Relaxed surfaces of GeIn4Te4 (Pa-3)

Miller indices refer to the conventional cell with roughly a = 13.3 Å. A slab's termination, or an adsorbate's site, needn't be the most stable one. Unless it was free, the lattice is the bulk crystal's, which may come from another functional.

A (302) slab (24 Ge, 96 In and 96 Te atoms), relaxed in r2SCAN+rVV10 with the first 76 atoms held:
216
Lattice="13.2568 0 0 0 47.798 0 0 0 25.1354" pbc="T T F"
Te 5.664 23.469 10.612
Te 0.964 47.368 10.612
Te 12.292 7.784 10.847
Te 7.593 31.683 10.847
Te 7.646 2.265 11.012
In 10.412 2.72 10.989
In 2.867 22.856 11.029
Te 12.239 26.164 11.012
In 9.473 26.619 10.989
In 3.761 46.755 11.029
Te 1.018 18.102 11.156
Te 5.611 42.001 11.156
In 7.375 15.655 11.533
In 12.51 39.554 11.533
In 3.784 18.255 11.584
In 2.844 42.154 11.584
In 0.652 11.912 11.672
In 5.976 35.811 11.672
In 9.496 22.36 11.772
In 10.39 46.259 11.772
Te 4.448 11.926 12.044
Te 2.18 35.825 12.044
Te 10.111 16.035 12.161
Ge 7.96 20.23 12.199
Te 9.775 39.934 12.161
Ge 11.926 44.129 12.199
In 5.882 7.187 12.286
Te 11.076 11.74 12.323
In 0.747 31.086 12.286
Te 8.809 35.639 12.323
Te 3.146 7.913 12.394
Te 3.482 31.812 12.394
In 7.281 11.391 12.454
Te 12.292 22.211 12.499
In 12.605 35.29 12.454
Te 7.593 46.11 12.499
Ge 1.331 4.046 12.575
Ge 7.96 8.823 12.56
Te 0.964 14.557 12.637
Ge 5.297 27.945 12.575
Ge 11.926 32.722 12.56
Te 5.664 38.456 12.637
In 0.652 1.477 12.682
Te 9.775 4.956 12.741
In 5.976 25.376 12.682
Te 10.111 28.855 12.741
Te 4.448 1.129 12.812
In 12.51 5.682 12.85
Te 2.18 25.028 12.812
In 7.375 29.581 12.85
Ge 5.297 16.538 12.937
Ge 1.331 40.437 12.937
Te 3.146 20.733 12.975
Te 3.482 44.632 12.975
Te 11.076 0.943 13.092
Te 8.809 24.842 13.092
In 3.761 14.408 13.363
In 2.867 38.307 13.363
In 7.281 0.956 13.463
In 12.605 24.855 13.463
In 9.473 18.512 13.551
In 5.882 21.112 13.603
In 10.412 42.411 13.551
In 0.747 45.011 13.603
Te 12.239 18.666 13.979
Te 7.646 42.565 13.979
In 3.784 10.149 14.146
Te 1.018 10.603 14.124
In 10.39 13.912 14.107
In 2.844 34.048 14.146
Te 5.611 34.502 14.124
In 9.496 37.811 14.107
Te 5.664 5.085 14.289
Te 0.964 28.984 14.289
Te 7.593 13.299 14.524
Te 12.292 37.198 14.524
Te 7.358 2.318 6.955
Te 12.527 26.217 6.955
In 5.064 17.284 7.064
Te 7.356 20.648 7.056
In 1.564 41.183 7.064
Te 12.53 44.547 7.056
Te 5.384 11.311 7.261
Te 1.245 35.21 7.261
In 9.829 20.974 7.961
In 10.056 44.872 7.961
Ge 12.073 14.478 8.211
Te 11.712 19.025 8.195
Ge 7.812 38.377 8.211
Te 8.173 42.924 8.195
Te 1.778 6.368 8.314
Te 4.851 30.267 8.314
Te 9.353 6.342 8.356
Te 9.902 10.384 8.411
Te 10.533 30.241 8.356
Te 9.983 34.283 8.411
Te 3.397 2.362 8.595
Ge 11.598 2.996 8.613
Ge 1.775 22.589 8.612
Te 3.232 26.261 8.595
Ge 8.287 26.895 8.613
Ge 4.854 46.488 8.612
Te 5.523 8.896 8.662
Te 1.105 32.795 8.662
In 7.537 4.267 8.822
In 12.349 28.166 8.822
In 6.951 0.329 8.949
In 12.572 10.081 8.858
In 3.669 12.63 8.905
In 12.935 24.228 8.949
In 7.314 33.98 8.858
In 2.96 36.529 8.905
Te 7.708 16.925 8.973
Te 12.177 40.824 8.973
In 0.73 1.968 9.089
In 12.332 5.498 9.084
In 10.535 16.456 9.074
Te 10.044 23.435 9.134
In 5.898 25.867 9.089
In 7.553 29.397 9.084
In 9.35 40.355 9.074
Te 9.841 47.334 9.134
Te 3.534 15.346 9.219
Te 4.357 19.508 9.184
Te 3.094 39.245 9.219
Te 2.271 43.407 9.184
Ge 1.66 10.979 9.46
Ge 4.969 34.878 9.46
In 2.898 8.658 9.644
In 0.637 20.41 9.565
In 3.731 32.557 9.644
In 5.991 44.309 9.565
In 7.103 19.656 9.72
In 12.782 43.555 9.72
Te 5.397 5.75 9.923
In 10.473 13.015 9.851
In 0.72 15.488 9.878
Te 1.231 29.649 9.923
In 9.412 36.914 9.851
In 5.909 39.387 9.878
Te 7.621 13.129 10.2
Te 12.264 37.028 10.2
In 2.799 4.497 10.307
In 3.83 28.396 10.307
In 9.426 8.276 10.421
In 10.459 32.175 10.421
In 2.798 4.593 14.714
In 3.831 28.492 14.714
In 9.427 8.372 14.829
In 10.458 32.271 14.829
Te 5.636 23.639 14.936
Te 0.993 47.538 14.936
Te 12.026 7.118 15.213
Te 7.86 31.017 15.213
In 12.537 21.28 15.257
In 2.783 23.753 15.285
In 7.348 45.179 15.257
In 3.845 47.652 15.285
In 6.154 17.112 15.415
In 0.475 41.011 15.415
In 9.526 4.211 15.491
In 10.359 28.11 15.491
In 12.619 16.357 15.57
In 7.266 40.256 15.57
Ge 8.288 1.89 15.676
Ge 11.597 25.789 15.676
Te 9.723 21.421 15.916
Te 10.163 45.32 15.916
In 7.359 10.901 16.047
Te 3.213 13.332 16.001
Te 8.9 17.26 15.951
In 12.526 34.8 16.047
Te 3.416 37.231 16.001
Te 10.985 41.159 15.951
In 5.704 7.37 16.051
In 2.721 20.312 16.061
In 0.925 31.269 16.051
In 3.907 44.211 16.061
In 10.297 0.239 16.23
In 0.322 12.54 16.186
Te 5.548 19.842 16.163
In 9.588 24.138 16.23
In 6.306 36.439 16.186
Te 1.08 43.741 16.163
In 5.943 2.788 16.277
In 0.908 8.601 16.314
In 0.685 26.687 16.277
In 5.72 32.5 16.314
Te 12.152 3.973 16.474
Ge 4.97 9.873 16.523
Te 10.025 10.506 16.541
Ge 11.482 14.178 16.523
Te 7.733 27.872 16.474
Ge 1.659 33.772 16.523
Te 9.86 34.405 16.541
Ge 8.403 38.077 16.523
Te 3.274 2.485 16.725
Te 3.354 26.384 16.725
Te 2.724 6.526 16.78
Te 8.406 6.501 16.822
Te 3.904 30.425 16.78
Te 11.479 30.4 16.822
Te 1.544 17.743 16.94
Ge 1.183 22.29 16.925
Te 5.084 41.642 16.94
Ge 5.445 46.189 16.925
In 3.427 15.794 17.174
In 3.201 39.693 17.174
Te 12.012 1.557 17.875
Te 7.873 25.456 17.875
Te 5.901 16.12 18.079
In 8.192 19.483 18.071
Te 0.727 40.019 18.079
In 11.693 43.382 18.071
Te 0.73 10.551 18.181
Te 5.898 34.45 18.181

A (221) slab (24 Ge, 96 In and 96 Te atoms), relaxed in r2SCAN+rVV10 with the first 78 atoms held:
216
Lattice="18.7479 0 0 9.374 28.1219 0 0 0 27.6149" pbc="T T F"
In 17.198 4.721 11.471
Te 11.154 3.146 11.626
Ge 18.748 6.877 11.607
Ge 18.748 18.12 11.589
Te 7.594 21.852 11.57
In 20.298 20.276 11.725
Te 11.598 15.751 11.836
Te 6.911 2.007 11.948
Te 20.187 13.458 11.937
In 10.857 6.018 12
Ge 12.178 27.815 12.042
In 11.847 18.56 12.097
In 16.208 18.627 12.192
Te 21.655 9.929 12.326
In 0.632 1.141 12.554
In 15.05 1.097 12.609
Te 5.608 13.18 12.563
Te 4.687 6.126 12.79
Te 14.921 8.394 12.76
In 11.588 25.339 12.811
In 25.974 25.45 12.779
Te 19.431 27.162 12.787
In 19.737 16.044 12.922
In 24.067 16.045 12.852
Te 15.604 21.397 12.856
Te 19.608 22.772 12.872
Ge 23.435 24.677 12.929
In 14.061 14.991 13.15
Te 9.374 12.978 13.294
Te 22.752 19.964 13.261
In 9.374 1.773 13.448
In 15.611 11.056 13.437
Ge 7.491 17.493 13.364
In 4.754 0.79 13.479
Te 15.5 3.727 13.468
Te 8.453 5.824 13.485
Te 10.917 9.474 13.612
In 21.952 12.398 13.84
In 9.441 15.736 13.792
In 9.307 21.759 13.823
In 15.544 25.098 13.775
Te 26.579 28.022 14.003
Te 19.668 3.55 14.13
Te 12.621 5.647 14.147
In 4.62 8.584 14.136
In 18.748 7.601 14.167
In 21.885 26.44 14.178
Ge 11.256 20.003 14.251
Te 9.374 24.517 14.321
Te 14.744 17.532 14.354
In 23.435 22.505 14.465
Ge 14.061 12.819 14.686
Te 17.888 14.724 14.743
In 17.759 21.452 14.693
Te 4.687 3.248 14.825
Te 18.065 10.334 14.828
In 11.521 12.046 14.836
In 7.16 12.157 14.804
Te 21.892 16.099 14.759
In 13.429 21.451 14.763
Te 13.201 0.979 14.855
In 13.072 8.277 15.006
In 8.742 8.233 15.061
Te 13.14 24.316 15.052
Te 15.841 27.567 15.289
In 21.287 18.868 15.423
In 6.901 18.935 15.518
In 17.265 3.356 15.615
Ge 6.569 9.681 15.573
Te 2.463 7.367 15.667
Te 17.308 24.038 15.678
Te 25.898 21.744 15.779
In 17.198 17.22 15.89
Ge 9.374 2.497 16.008
Te 16.968 6.228 15.989
Te 11.154 15.644 16.045
Ge 18.748 19.375 16.026
In 10.924 4.653 16.144
Ge 18.731 5.246 6.781
Te 18.734 18.962 6.894
Te 1.297 0.725 7.292
Te 11.637 3.46 7.355
In 12.824 6.318 7.379
Te 16.367 15.857 7.42
Ge 12.202 15.153 7.458
In 20.072 7.26 7.802
Te 12.582 25.361 7.966
In 16.666 6.178 8.128
Ge 4.639 12.162 8.142
Te 17.64 23.254 8.091
Te 5.42 0.774 8.2
Te 19.614 10.001 8.225
Te 9.464 11.346 8.206
Te 19.77 14.596 8.231
In 19.473 21.163 8.221
Te 24.44 24.116 8.265
In 19.635 3.247 8.367
Te 15.601 8.78 8.449
Te 6.543 19.318 8.541
Te 15.427 21.64 8.585
Te 9.384 0.533 8.675
Ge 7.474 5.256 8.681
Te 3.989 7.322 8.78
In 11.712 13.03 8.962
In 18.543 17.144 9.021
In 14.069 16.178 9.119
In 10.403 16.259 9.055
In 17.245 13.747 9.198
In 6.19 16.784 9.194
In 9.41 3.419 9.26
Te 20.5 25.093 9.259
In 24.768 26.565 9.294
In 12.338 28.015 9.345
In 13.348 2.727 9.383
In 5.655 3.416 9.365
In 3.554 10.128 9.477
In 6.903 11.883 9.495
Te 21.922 21.104 9.499
In 10.471 24.496 9.521
Ge 11.372 7.218 9.703
In 22.054 13.748 9.811
Te 10.211 19.007 9.804
In 14.257 23.88 9.835
Te 14.684 5.166 9.922
In 9.686 9.174 9.979
Te 7.986 14.905 9.953
In 17.827 9.001 10.239
In 16.508 27.862 10.209
Te 14.093 18.856 10.268
Ge 13.933 0.357 10.353
Te 17.801 2.225 10.366
Te 2.967 3.483 10.407
In 13.314 8.903 10.436
Te 27.436 26.443 10.418
In 20.785 27.673 10.374
Te 22.51 16.527 10.473
In 22.69 23.765 10.491
In 18.253 24.263 10.833
Te 13.078 11.7 10.938
In 2.529 6.254 11.027
In 6.942 6.474 11.043
Te 17.219 11.585 11.111
Te 15.989 15.368 11.198
In 7.728 19.112 11.194
Ge 15.933 25.452 11.193
Te 7.268 9.443 11.346
Te 11.908 22.874 11.261
Te 11.48 28.053 16.269
Ge 21.563 12.044 16.422
Te 6.84 14.621 16.354
In 11.02 18.383 16.421
Te 21.507 22.128 16.417
Te 20.277 25.911 16.504
In 2.432 2.9 16.572
In 6.845 3.12 16.588
Te 24.418 25.796 16.677
In 19.242 13.232 16.782
In 14.806 13.731 17.124
Te 14.986 20.969 17.142
In 14.808 0.471 17.179
Te 6.407 5.891 17.208
Te 10.32 7.149 17.249
In 16.711 9.823 17.241
Te 10.059 11.053 17.197
Ge 14.189 9.017 17.262
Te 23.403 18.64 17.347
In 10.295 0.373 17.376
In 20.988 9.634 17.406
In 18.435 0.2 17.635
Te 13.438 4.207 17.693
Te 10.762 22.591 17.662
In 23.239 13.615 17.78
Te 8.537 18.489 17.811
In 15.442 23.748 17.804
Ge 16.75 2.156 17.912
In 8.277 13 18.093
Te 15.574 16.392 18.116
In 11.845 25.613 18.12
In 15.194 27.367 18.138
In 3.719 5.958 18.25
In 14.774 6.647 18.232
In 6.41 9.48 18.27
In 12.727 10.93 18.321
In 18.712 5.955 18.355
Te 16.995 12.403 18.356
In 12.557 20.712 18.421
In 20.251 23.749 18.417
In 23.426 21.318 18.496
In 18.953 20.352 18.594
In 8.345 21.237 18.56
In 25.784 24.465 18.652
Te 5.385 2.052 18.835
Ge 1.9 4.118 18.934
Te 18.738 8.841 18.94
Te 22.069 15.856 19.03
Te 12.205 18.177 19.074
Te 12.521 0.594 19.166
In 8.486 6.127 19.248
Te 3.954 8.6 19.415
Te 13.056 13.38 19.35
In 18.022 16.333 19.394
Te 17.726 22.9 19.384
Te 9.284 26.15 19.409
Te 17.882 27.495 19.39
In 11.455 3.196 19.487
Te 19.856 14.242 19.524
Ge 14.109 25.334 19.473
Te 6.166 12.135 19.649
In 8.049 2.114 19.813
In 15.298 3.056 20.236
Te 21.129 21.638 20.195
Ge 25.294 22.343 20.157
Te 16.485 5.914 20.26
Te 8.077 8.649 20.323
Te 18.762 18.534 20.721
Ge 9.391 4.128 20.833

A (201) slab (16 Ge, 64 In and 64 Te atoms), relaxed in r2SCAN+rVV10 with the first 56 atoms held:
144
Lattice="13.2568 0 0 0 29.643 0 0 0 25.964" pbc="T T F"
In 7.375 6.057 10.811
Ge 7.96 10.679 10.905
Te 2.18 15.516 10.918
Te 12.292 12.682 10.957
Te 5.611 25.08 11.045
In 2.844 24.632 11.124
Te 12.292 27.804 11.107
Te 8.809 15.366 11.219
In 0.652 2.36 11.414
Te 10.111 6.511 11.387
Te 3.146 11.274 11.612
In 12.605 15.426 11.586
Te 4.448 2.42 11.781
Te 0.964 19.625 11.893
In 10.412 22.797 11.876
Te 0.964 5.104 12.043
Te 7.646 22.349 11.955
Te 11.076 2.27 12.081
Ge 5.297 7.107 12.095
In 5.882 11.729 12.189
In 7.281 1.94 12.254
In 3.761 19.068 12.382
In 9.473 9.142 12.46
In 5.882 27.391 12.609
Te 3.146 28.124 12.626
Ge 7.96 29.048 12.678
In 3.761 5.046 12.782
Te 12.239 9.348 12.865
Te 5.611 14.366 13.099
In 10.39 18.668 13.182
Ge 1.331 24.31 13.286
Te 9.775 25.233 13.338
In 12.51 25.967 13.355
In 2.844 14.572 13.504
In 10.39 4.646 13.582
In 0.652 21.774 13.71
In 12.51 11.986 13.775
Ge 11.926 16.607 13.869
Te 7.593 18.611 13.921
Te 4.448 21.445 13.883
Te 1.018 1.366 14.009
In 3.784 0.917 14.088
Te 7.593 4.09 14.071
Te 11.076 21.294 14.183
In 5.976 8.289 14.378
Te 9.775 12.44 14.352
Te 3.482 17.203 14.577
In 7.281 21.354 14.55
Te 2.18 8.349 14.745
In 9.473 28.726 14.841
Te 5.664 25.553 14.857
Te 12.239 28.277 14.919
Te 8.809 8.198 15.046
Te 5.664 11.032 15.007
Ge 1.331 13.036 15.059
In 0.747 17.657 15.153
Ge 1.522 12.408 7.08
Te 1.411 19.494 7.304
Te 5.542 0.815 7.35
Te 9.829 13.805 7.521
Ge 12.005 4.596 7.623
Te 4.565 9.665 7.857
Te 7.285 21.775 7.904
In 5.208 24.504 7.947
Te 7.775 6.816 8.013
In 12.711 13.802 7.986
Te 10.819 9.632 8.153
In 0.277 10.372 8.243
In 10.683 6.837 8.312
Te 9.892 0.453 8.379
Te 3.616 5.265 8.422
In 3.783 2.578 8.537
Te 9.557 26.041 8.535
Te 5.628 13.7 8.675
In 9.482 23.162 8.685
In 12.559 0.185 8.836
In 7.097 9.398 8.806
In 3.654 19.317 8.828
Te 1.857 26.03 8.766
Te 12.736 16.585 8.901
In 10.024 16.34 8.976
In 0.85 5.449 9.095
Te 5.567 28.269 9.082
Ge 1.647 1.152 9.287
In 2.949 12.998 9.283
In 0.708 21.179 9.437
In 12.311 25.525 9.423
In 10.477 3.373 9.48
Te 3.339 22.262 9.529
Ge 11.929 22.917 9.7
Te 7.622 3.379 9.823
In 2.859 28.521 9.837
Te 1.101 8.228 9.865
In 9.45 12.749 10.2
Te 10.085 19.171 10.262
In 7.417 20.092 10.269
In 3.835 8.714 10.412
Ge 5.444 18.316 10.466
In 5.893 15.645 10.57
In 9.438 28.232 10.584
In 12.522 8.07 15.394
In 2.809 25.125 15.38
Ge 12.073 5.399 15.498
In 10.463 15 15.552
In 0.789 3.622 15.695
Te 3.457 4.544 15.702
In 2.821 10.965 15.765
Te 7.729 15.486 16.099
Te 0.994 20.336 16.141
In 9.487 24.836 16.127
Ge 5.3 0.798 16.264
Te 9.967 1.453 16.435
In 7.337 2.536 16.527
In 3.849 20.341 16.484
In 5.683 27.832 16.541
In 9.577 10.716 16.681
Ge 8.275 22.562 16.677
In 7.479 18.265 16.869
Te 12.195 25.089 16.882
In 3.395 7.374 16.988
In 10.282 4.398 17.136
Te 6.107 7.13 17.063
In 5.931 23.529 17.128
In 0.469 14.316 17.158
Te 8.485 27.328 17.198
In 2.853 0.552 17.279
Te 12.256 10.015 17.29
In 10.412 21.137 17.427
Te 2.929 27.317 17.429
Te 10.245 18.449 17.543
Te 3.263 23.262 17.585
In 6.905 13.343 17.721
In 4.055 16.878 17.652
Te 4.19 14.083 17.811
In 6.083 9.913 17.979
Te 1.147 16.899 17.951
In 11.836 28.853 18.017
Te 0.656 1.939 18.06
Te 11.193 14.05 18.107
Ge 5.377 19.119 18.341
Te 3.2 9.909 18.443
Te 12.17 22.9 18.614
Te 8.039 4.22 18.66
Ge 8.15 11.307 18.884

A (110) slab (16 Ge, 64 In and 64 Te atoms), relaxed in r2SCAN+rVV10 with the first 77 atoms held:
144
Lattice="13.2568 0 0 0 18.7479 0 0 0 33.0191" pbc="T T F"
In 9.496 14.061 11.5
Te 7.593 3.766 11.551
Te 3.482 2.224 11.727
Te 12.292 13.378 11.788
In 10.412 18.681 11.857
Te 7.646 0 12.307
In 0.747 2.473 12.418
Te 4.448 6.467 12.41
In 0.652 6.834 12.351
Te 11.076 6.23 12.648
Ge 1.331 9.374 12.75
In 7.281 6.17 13.015
Te 9.775 10.234 13.091
In 5.882 12.511 13.082
In 12.51 10.924 13.34
Te 3.146 13.201 13.331
In 0.652 17.265 13.407
Ge 7.96 14.061 13.672
Te 4.448 17.205 13.774
In 7.375 2.214 14.004
Te 11.076 16.968 14.012
Te 1.018 4.687 14.115
In 7.281 16.6 14.071
In 3.784 4.754 14.565
Te 5.664 10.057 14.634
Te 10.111 2.463 14.695
Te 0.964 0.921 14.872
In 2.867 9.374 14.923
In 3.784 15.05 15.488
In 3.761 0.632 15.555
Ge 5.297 2.804 15.555
Ge 7.96 6.569 15.555
In 9.496 8.742 15.555
Te 12.239 12.621 15.555
In 9.473 13.072 15.622
Te 1.018 15.5 15.555
In 10.39 0 16.187
Te 12.292 8.453 16.238
Te 3.146 6.911 16.414
In 9.473 4.62 16.544
Te 7.593 18.065 16.475
Te 12.239 4.687 16.994
In 5.976 11.521 17.038
In 5.882 7.16 17.105
Te 2.18 11.154 17.097
Te 8.809 10.917 17.335
Ge 5.297 14.061 17.437
In 12.605 10.857 17.702
Te 10.111 14.921 17.778
In 0.747 17.198 17.769
In 7.375 15.611 18.027
Te 3.482 17.888 18.018
In 5.976 3.204 18.094
Ge 11.926 0 18.359
Te 2.18 3.144 18.461
Te 8.809 2.907 18.699
In 12.51 6.901 18.691
In 12.605 2.539 18.758
Te 5.611 9.374 18.802
In 2.844 9.441 19.252
Te 0.964 14.744 19.321
Te 9.775 7.15 19.382
Te 5.664 5.608 19.559
In 3.761 14.061 19.61
In 2.844 0.989 20.175
Te 5.611 1.439 20.242
In 2.867 5.319 20.242
Ge 1.331 7.491 20.242
Ge 11.926 11.256 20.242
In 10.39 13.429 20.242
Te 7.646 17.308 20.242
In 10.412 17.759 20.309
In 9.496 4.687 20.874
Te 7.593 13.14 20.925
Te 3.482 11.598 21.101
Te 12.292 4.004 21.162
In 10.412 9.307 21.231
In 5.955 15.965 7.076
Te 1.919 1.562 7.431
Te 12.296 14.117 7.413
In 9.312 14.851 7.374
Ge 5.024 4.771 7.728
Te 8.966 1.896 8.133
In 6.155 2.426 8.183
Te 9.905 4.492 8.187
Te 3.339 8.41 8.645
Ge 11.629 9.475 8.649
Te 5.502 18.533 8.743
In 13.2 2.545 8.945
In 0.642 8.161 8.894
In 7.219 5.575 8.976
Te 9.027 12.375 9.181
Te 2.302 12.553 9.155
In 12.712 11.899 9.28
In 6.342 12.714 9.591
In 2.865 0.21 9.74
In 12.687 15.72 9.677
Te 0.939 5.312 9.784
Te 9.969 16.533 9.99
In 3.841 4.707 10.14
Te 5.633 15.263 10.153
Te 7.828 7.762 10.591
In 2.827 10.257 10.732
In 10.571 8.495 10.914
Ge 1.456 16.935 10.88
In 10.363 4.094 11.024
Te 5.65 10.537 11.016
In 2.903 14.721 10.956
Ge 11.834 1.959 11.058
Te 4.438 15.669 21.853
In 0.761 16.011 21.87
Te 7.701 9.365 22.04
In 0.688 11.763 21.987
Te 11.128 15.633 22.02
Ge 1.576 18.543 22.154
Te 10.15 1.047 22.421
In 7.317 15.598 22.483
In 6.04 2.864 22.616
Te 3.298 3.693 22.66
In 0.697 7.552 22.842
Ge 7.993 4.655 23.027
Te 4.328 7.551 23.086
Te 11.109 7.42 23.259
In 12.858 0.896 23.479
In 7.418 11.906 23.565
In 7.08 7.088 23.697
In 10.464 3.833 23.799
Te 0.99 13.937 23.771
In 3.542 17.915 23.805
In 4.041 10.236 23.985
Te 1.129 9.978 24.217
Te 5.992 0.497 24.346
Te 10.224 11.985 24.258
In 3.895 14.009 24.254
In 9.694 17.772 24.488
In 9.55 9.382 24.681
Ge 7.203 16.814 24.948
In 3.955 5.255 25.226
Te 0.872 5.832 25.159
Te 12.861 3.31 25.273
Ge 5.408 12.061 25.338
Te 12.092 18.29 25.792
Te 3.54 16.239 25.954
Te 7.743 8.057 26.225

A (302) slab (24 Ge, 96 In and 96 Te atoms), relaxed in r2SCAN+rVV10 with the first 78 atoms held:
216
Lattice="13.2568 0 0 0 47.798 0 0 0 24.994" pbc="T T F"
In 9.473 7.482 10.419
In 10.412 31.381 10.419
In 5.882 10.082 10.47
In 0.747 33.981 10.47
Te 12.239 7.636 10.847
Te 7.646 31.535 10.847
In 10.39 2.882 10.974
In 2.844 23.018 11.014
Te 5.611 23.472 10.991
In 9.496 26.781 10.974
In 3.784 46.917 11.014
Te 1.018 47.371 10.991
Te 0.964 17.954 11.156
Te 5.664 41.853 11.156
Te 7.593 2.268 11.391
Te 12.292 26.167 11.391
In 10.412 21.104 11.533
In 9.473 45.003 11.533
In 3.761 17.341 11.573
Te 7.646 20.649 11.556
In 2.867 41.24 11.573
Te 12.239 44.548 11.556
Te 5.611 12.586 11.701
Te 1.018 36.485 11.701
In 12.51 10.14 12.077
In 2.844 12.74 12.129
In 7.375 34.039 12.077
In 3.784 36.639 12.129
In 5.976 6.397 12.216
In 0.652 30.296 12.216
In 10.39 16.845 12.317
In 9.496 40.744 12.317
Te 2.18 6.411 12.588
Te 4.448 30.31 12.588
Te 9.775 10.52 12.705
Ge 11.926 14.715 12.743
Te 10.111 34.419 12.705
Ge 7.96 38.614 12.743
In 0.747 1.672 12.83
In 5.882 25.571 12.83
Te 3.482 2.398 12.939
Te 8.809 6.224 12.868
Te 3.146 26.297 12.939
Te 11.076 30.123 12.868
In 12.605 5.876 12.998
Te 7.593 16.696 13.043
In 7.281 29.775 12.998
Te 12.292 40.595 13.043
Ge 11.926 3.308 13.104
Ge 1.331 22.43 13.12
Ge 7.96 27.207 13.104
Ge 5.297 46.329 13.12
Te 5.664 9.041 13.181
In 0.652 19.861 13.226
Te 0.964 32.94 13.181
In 5.976 43.76 13.226
Te 9.775 23.34 13.286
Te 10.111 47.239 13.286
In 7.375 0.167 13.394
Te 4.448 19.513 13.356
In 12.51 24.066 13.394
Te 2.18 43.412 13.356
Ge 1.331 11.023 13.481
Te 3.482 15.218 13.519
Ge 5.297 34.922 13.481
Te 3.146 39.117 13.519
Te 11.076 19.327 13.636
Te 8.809 43.226 13.636
In 2.867 8.893 13.907
In 3.761 32.792 13.907
In 7.281 19.34 14.008
In 12.605 43.239 14.008
In 10.412 12.997 14.095
In 0.747 15.597 14.147
In 9.473 36.896 14.095
In 5.882 39.496 14.147
Te 7.646 13.151 14.524
Te 12.239 37.05 14.524
Te 7.444 2.218 6.821
Te 12.441 26.117 6.821
Te 0.665 17.655 7.139
Te 5.964 41.554 7.139
Te 5.69 12.637 7.211
Te 0.938 36.536 7.211
Te 7.216 20.581 7.43
Te 12.669 44.48 7.43
In 9.404 15.938 7.472
In 10.481 39.837 7.472
Te 12.511 15.299 7.584
Te 7.374 39.198 7.584
Te 1.136 5.517 7.938
Te 5.492 29.416 7.938
In 0.812 0.478 8.002
In 5.817 24.377 8.002
In 3.377 18.018 8.31
In 3.252 41.917 8.31
In 9.222 22.028 8.546
In 10.663 45.927 8.546
In 3.464 11.977 8.567
Te 2.916 20.818 8.609
In 3.164 35.876 8.567
Te 3.712 44.717 8.609
In 7.348 4.209 8.696
In 12.537 28.108 8.696
Ge 7.879 9.134 8.841
Ge 12.006 33.033 8.841
Te 4.571 0.71 8.885
Te 11.025 0.898 8.896
Te 2.057 24.609 8.885
Te 8.86 24.797 8.896
Te 10.032 4.955 9.02
Te 9.853 28.854 9.02
In 7.484 0.546 9.073
In 0.272 19.861 9.053
In 12.401 24.445 9.073
In 6.356 43.76 9.053
Te 12.233 11.372 9.367
Ge 11.741 21.83 9.355
Te 7.653 35.271 9.367
Ge 8.145 45.729 9.355
In 3.074 6.728 9.484
In 6.197 14.282 9.462
Ge 5.439 16.868 9.546
In 7.418 18.689 9.525
In 3.554 30.627 9.484
In 0.431 38.181 9.462
Ge 1.19 40.767 9.546
In 12.467 42.588 9.525
Te 1.049 3.307 9.594
Te 5.58 27.206 9.594
Te 10.187 17.978 9.683
Te 9.699 41.877 9.683
Te 2.198 14.157 9.762
Te 4.431 38.056 9.762
Ge 5.285 5.346 9.92
Te 2.967 9.601 9.939
In 9.349 11.152 9.859
Ge 1.343 29.245 9.92
Te 3.662 33.5 9.939
In 10.536 35.051 9.859
Te 8.984 14.027 9.952
Te 10.901 37.926 9.952
In 3.838 3.139 10.243
In 12.555 14.026 10.235
In 2.79 27.038 10.243
In 7.33 37.925 10.235
In 2.98 4.705 14.802
Te 5.728 5.165 14.811
In 3.649 28.604 14.802
Te 0.901 29.064 14.811
Te 5.691 23.263 14.964
Te 0.937 47.162 14.964
Te 12.293 7.896 15.055
Te 7.592 31.795 15.055
In 10.332 2.896 15.249
In 9.553 26.795 15.249
In 9.368 7.701 15.291
In 2.849 22.808 15.291
In 10.517 31.6 15.291
In 3.78 46.707 15.291
Te 7.561 2.178 15.388
Te 12.324 26.077 15.388
Te 0.971 18.133 15.479
Te 5.657 42.032 15.479
In 0.47 12.085 15.698
In 6.159 35.984 15.698
In 7.392 15.721 15.809
In 3.846 18.053 15.795
In 12.493 39.62 15.809
In 2.782 41.952 15.795
In 9.618 22.591 15.973
In 10.268 46.49 15.973
In 6.904 10.915 16.067
In 12.982 34.814 16.067
In 5.706 7.67 16.187
Ge 8.218 20.383 16.244
In 0.922 31.569 16.187
Ge 11.667 44.282 16.244
Te 4.211 11.742 16.322
Te 2.418 35.641 16.322
In 0.498 1.81 16.443
In 9.902 18.383 16.371
In 6.13 25.709 16.443
In 9.983 42.282 16.371
In 12.682 5.471 16.471
Te 2.918 7.862 16.525
Te 11.151 11.745 16.524
In 7.203 29.37 16.471
Te 3.71 31.761 16.525
Te 8.734 35.644 16.524
In 4.073 14.501 16.573
Te 10.238 15.753 16.581
In 2.555 38.4 16.573
Te 9.647 39.652 16.581
Te 1.171 14.509 16.852
Te 5.458 38.408 16.852
In 6.699 0.136 17.046
Ge 1.649 4.145 17.034
Te 9.949 5.119 16.974
In 5.834 21.069 16.963
In 13.186 24.035 17.046
Ge 4.979 28.044 17.034
Te 9.936 29.018 16.974
In 0.794 44.968 16.963
Te 12.004 21.625 17.113
Te 7.881 45.524 17.113
Te 4.12 0.931 17.241
Te 2.508 24.83 17.241
Te 11.143 1.023 17.34
Ge 7.891 8.77 17.261
Te 3.191 20.654 17.289
Te 8.742 24.922 17.34
Ge 11.994 32.669 17.261
Te 3.438 44.553 17.289
Ge 5.441 16.624 17.449
Ge 1.187 40.523 17.449
